Relaxed structures: Mg3Sc2Ru

In Mg3Sc2Ru, every Sc atom was replaced by Ti, Zr or Hf. Each began in the structure of Mg3Sc2Ru, and the atoms and the lattice relaxed within its symmetry.

Mg3Sc2Ru (P4/mmm), relaxed in PBEsol (our DFT code):
{"group": "P4/mmm", "cell": {"a": 3.201, "c": 12.049}, "sites": [["Mg", "1a", 0, 0, 0], ["Mg", "2h", 0.5, 0.5, 0.1779], ["Ru", "1d", 0.5, 0.5, 0.5], ["Sc", "2g", 0, 0, 0.3739]]}

Mg3Sc2Ru (P4/mmm), relaxed in TM (VASP):
{"group": "P4/mmm", "cell": {"a": 3.23, "c": 11.807}, "sites": [["Mg", "1a", 0, 0, 0], ["Mg", "2h", 0.5, 0.5, 0.1746], ["Ru", "1d", 0.5, 0.5, 0.5], ["Sc", "2g", 0, 0, 0.37]]}

Mg3Sc2Ru (P4/mmm), relaxed in r2SCAN+SOC (our DFT code):
{"group": "P4/mmm", "cell": {"a": 3.238, "c": 11.982}, "sites": [["Mg", "1a", 0, 0, 0], ["Mg", "2h", 0.5, 0.5, 0.1753], ["Ru", "1d", 0.5, 0.5, 0.5], ["Sc", "2g", 0, 0, 0.3728]]}

Mg3Ti2Ru (P4/mmm), relaxed in PBEsol (our DFT code):
{"group": "P4/mmm", "cell": {"a": 3.075, "c": 11.57}, "sites": [["Mg", "1a", 0, 0, 0], ["Mg", "2h", 0.5, 0.5, 0.1932], ["Ru", "1d", 0.5, 0.5, 0.5], ["Ti", "2g", 0, 0, 0.3729]]}

Mg3Ti2Ru (P4/mmm), relaxed in TM (VASP):
{"group": "P4/mmm", "cell": {"a": 3.088, "c": 11.448}, "sites": [["Mg", "1a", 0, 0, 0], ["Mg", "2h", 0.5, 0.5, 0.1903], ["Ru", "1d", 0.5, 0.5, 0.5], ["Ti", "2g", 0, 0, 0.37]]}

Mg3Ti2Ru (P4/mmm), relaxed in r2SCAN+SOC (our DFT code):
{"group": "P4/mmm", "cell": {"a": 3.102, "c": 11.523}, "sites": [["Mg", "1a", 0, 0, 0], ["Mg", "2h", 0.5, 0.5, 0.1915], ["Ru", "1d", 0.5, 0.5, 0.5], ["Ti", "2g", 0, 0, 0.3718]]}

Mg3Ti2Ru (P4/mmm), relaxed in LDA (SIESTA):
{"group": "P4/mmm", "cell": {"a": 3.06, "c": 11.325}, "sites": [["Mg", "1a", 0, 0, 0], ["Mg", "2h", 0.5, 0.5, 0.1917], ["Ru", "1d", 0.5, 0.5, 0.5], ["Ti", "2g", 0, 0, 0.3713]]}

Mg3Zr2Ru (P4/mmm), relaxed in PBEsol (our DFT code):
{"group": "P4/mmm", "cell": {"a": 3.169, "c": 12.171}, "sites": [["Mg", "1a", 0, 0, 0], ["Mg", "2h", 0.5, 0.5, 0.1765], ["Ru", "1d", 0.5, 0.5, 0.5], ["Zr", "2g", 0, 0, 0.3649]]}

Mg3Zr2Ru (P4/mmm), relaxed in TM (VASP):
{"group": "P4/mmm", "cell": {"a": 3.188, "c": 12.026}, "sites": [["Mg", "1a", 0, 0, 0], ["Mg", "2h", 0.5, 0.5, 0.1731], ["Ru", "1d", 0.5, 0.5, 0.5], ["Zr", "2g", 0, 0, 0.3622]]}

Mg3Zr2Ru (P4/mmm), relaxed in r2SCAN+SOC (our DFT code):
{"group": "P4/mmm", "cell": {"a": 3.205, "c": 12.113}, "sites": [["Mg", "1a", 0, 0, 0], ["Mg", "2h", 0.5, 0.5, 0.1738], ["Ru", "1d", 0.5, 0.5, 0.5], ["Zr", "2g", 0, 0, 0.3633]]}

Mg3Zr2Ru (P4/mmm), relaxed in LDA (SIESTA):
{"group": "P4/mmm", "cell": {"a": 3.15, "c": 11.97}, "sites": [["Mg", "1a", 0, 0, 0], ["Mg", "2h", 0.5, 0.5, 0.1747], ["Ru", "1d", 0.5, 0.5, 0.5], ["Zr", "2g", 0, 0, 0.3634]]}

Mg3Hf2Ru (P4/mmm), relaxed in PBEsol (our DFT code):
{"group": "P4/mmm", "cell": {"a": 3.159, "c": 12.034}, "sites": [["Hf", "2g", 0, 0, 0.3648], ["Mg", "1a", 0, 0, 0], ["Mg", "2h", 0.5, 0.5, 0.1784], ["Ru", "1d", 0.5, 0.5, 0.5]]}

Mg3Hf2Ru (P4/mmm), relaxed in TM (VASP):
{"group": "P4/mmm", "cell": {"a": 3.167, "c": 11.894}, "sites": [["Hf", "2g", 0, 0, 0.3628], ["Mg", "1a", 0, 0, 0], ["Mg", "2h", 0.5, 0.5, 0.176], ["Ru", "1d", 0.5, 0.5, 0.5]]}

Mg3Hf2Ru (P4/mmm), relaxed in r2SCAN+SOC (our DFT code):
{"group": "P4/mmm", "cell": {"a": 3.193, "c": 11.916}, "sites": [["Hf", "2g", 0, 0, 0.3634], ["Mg", "1a", 0, 0, 0], ["Mg", "2h", 0.5, 0.5, 0.1768], ["Ru", "1d", 0.5, 0.5, 0.5]]}

Mg3Hf2Ru (P4/mmm), relaxed in LDA (SIESTA):
{"group": "P4/mmm", "cell": {"a": 3.124, "c": 11.87}, "sites": [["Hf", "2g", 0, 0, 0.3641], ["Mg", "1a", 0, 0, 0], ["Mg", "2h", 0.5, 0.5, 0.1777], ["Ru", "1d", 0.5, 0.5, 0.5]]}

Mg3Ti2Ru (P4/mmm), held on the lattice of Mg3Sc2Ru, relaxed in r2SCAN (our DFT code):
{"group": "P4/mmm", "cell": {"a": 3.239, "c": 11.976}, "sites": [["Mg", "1a", 0, 0, 0], ["Mg", "2h", 0.5, 0.5, 0.2021], ["Ru", "1d", 0.5, 0.5, 0.5], ["Ti", "2g", 0, 0, 0.38]]}

Mg3Ti2Ru (P4/mmm), held on the lattice of Mg3Sc2Ru, relaxed in PBEsol (our DFT code):
{"group": "P4/mmm", "cell": {"a": 3.201, "c": 12.049}, "sites": [["Mg", "1a", 0, 0, 0], ["Mg", "2h", 0.5, 0.5, 0.2044], ["Ru", "1d", 0.5, 0.5, 0.5], ["Ti", "2g", 0, 0, 0.3813]]}

Mg3Ti2Ru (P4/mmm), held on the lattice of Mg3Sc2Ru, relaxed in TM (VASP):
{"group": "P4/mmm", "cell": {"a": 3.23, "c": 11.805}, "sites": [["Mg", "1a", 0, 0, 0], ["Mg", "2h", 0.5, 0.5, 0.2004], ["Ru", "1d", 0.5, 0.5, 0.5], ["Ti", "2g", 0, 0, 0.3772]]}

Mg3Ti2Ru (P4/mmm), held on the lattice of Mg3Sc2Ru, relaxed in r2SCAN+SOC (our DFT code):
{"group": "P4/mmm", "cell": {"a": 3.238, "c": 11.982}, "sites": [["Mg", "1a", 0, 0, 0], ["Mg", "2h", 0.5, 0.5, 0.202], ["Ru", "1d", 0.5, 0.5, 0.5], ["Ti", "2g", 0, 0, 0.3799]]}

Mg3Ti2Ru (P4/mmm), held on the lattice of Mg3Sc2Ru, relaxed in LDA (SIESTA):
{"group": "P4/mmm", "cell": {"a": 3.173, "c": 11.799}, "sites": [["Mg", "1a", 0, 0, 0], ["Mg", "2h", 0.5, 0.5, 0.2031], ["Ru", "1d", 0.5, 0.5, 0.5], ["Ti", "2g", 0, 0, 0.3795]]}
